Relaxed point defects in MnRu2Ga3 (P4/nmm)

Each is one defect in a periodic cell, named by the atoms that it adds and removes. Nearby atoms may have rearranged, and its site needn't be the most stable one. Unless it was free, the lattice is the bulk crystal's, which may come from another functional.

One Mn vacancy (Ga48Mn15Ru32, net moment 3.1 μB), relaxed in r2SCAN:
95
Lattice="0 8.5785 0 8.5785 8.5785 0 17.1569 17.1569 -17.8269" pbc="T T T"
Ga 17.157 17.309 -17.682
Ga 19.15 19.302 -17.682
Ga 17.157 21.294 -17.682
Ga 23.743 27.88 -17.682
Ru 19.378 21.523 -16.377
Mn 17.157 23.591 -16.357
Mn 21.446 23.591 -16.355
Ru 19.378 25.659 -16.377
Ru 23.514 25.659 -16.377
Mn 21.446 27.88 -16.357
Ru 23.514 30.101 -16.377
Ga 17.157 17.263 -14.871
Ga 15.118 19.302 -14.871
Ga 19.196 19.302 -14.871
Ga 17.157 21.34 -14.871
Ga 15.013 23.591 -14.793
Ga 19.3 23.591 -14.793
Ga 21.446 25.736 -14.793
Ga 21.446 30.024 -14.793
Ru 17.157 23.591 -13.513
Ru 21.446 27.88 -13.513
Ru 21.446 23.591 -13.439
Ru 15.022 17.166 -13.308
Ru 17.157 19.302 -13.343
Ru 15.022 21.437 -13.308
Ru 19.292 21.437 -13.308
Ru 19.292 25.745 -13.308
Ga 12.868 17.165 -11.964
Ga 14.982 19.302 -11.956
Ga 12.868 21.438 -11.964
Ga 17.157 21.477 -11.956
Ga 15.021 23.591 -11.964
Ga 19.293 23.591 -11.964
Ga 17.157 25.705 -11.956
Ga 19.332 27.88 -11.956
Mn 10.725 12.869 -10.41
Ru 12.868 15.012 -10.358
Mn 10.725 17.155 -10.41
Mn 15.011 17.155 -10.41
Ru 12.868 19.302 -10.366
Mn 15.011 21.448 -10.41
Ru 17.157 23.591 -10.366
Ru 17.157 19.302 -10.326
Ga 10.723 10.723 -8.915
Ga 12.868 12.868 -8.918
Ga 10.723 15.012 -8.918
Ga 15.012 15.012 -8.918
Ga 12.868 17.157 -8.918
Ga 17.157 17.157 -8.915
Ga 15.012 19.302 -8.915
Ga 17.157 21.446 -8.915
Ru 10.726 12.871 -7.473
Ru 10.726 17.154 -7.473
Ru 15.009 17.154 -7.473
Ru 15.009 21.449 -7.473
Mn 8.578 10.723 -7.424
Mn 8.578 15.012 -7.427
Mn 12.868 15.012 -7.428
Mn 12.868 19.302 -7.427
Ga 6.433 6.434 -5.879
Ga 6.432 10.723 -5.883
Ga 8.578 12.869 -5.883
Ga 12.868 12.869 -5.879
Ga 10.724 15.012 -5.879
Ga 8.578 17.155 -5.883
Ga 12.868 17.156 -5.879
Ga 10.725 19.302 -5.883
Ru 8.578 10.723 -4.564
Ru 8.578 15.012 -4.541
Ru 12.868 15.012 -4.545
Ru 12.868 19.302 -4.541
Ru 6.433 8.577 -4.356
Ru 6.433 12.869 -4.356
Ru 10.724 12.869 -4.356
Ru 10.724 17.156 -4.356
Ga 4.289 8.583 -3.004
Ga 6.41 10.723 -3.016
Ga 4.289 12.864 -3.004
Ga 8.578 12.892 -3.016
Ga 6.438 15.012 -3.004
Ga 10.719 15.012 -3.004
Ga 8.578 17.133 -3.016
Ga 10.747 19.302 -3.016
Ru 4.289 6.434 -1.465
Ru 8.578 10.723 -1.532
Mn 2.105 4.25 -1.449
Mn 2.105 8.618 -1.449
Mn 6.473 8.618 -1.449
Ru 4.289 10.723 -1.402
Mn 6.473 12.828 -1.449
Ru 8.578 15.012 -1.402
Ga 2.141 6.434 -0.037
Ga 4.289 8.582 -0.037
Ga 4.289 12.864 -0.037
Ga 6.437 15.012 -0.037
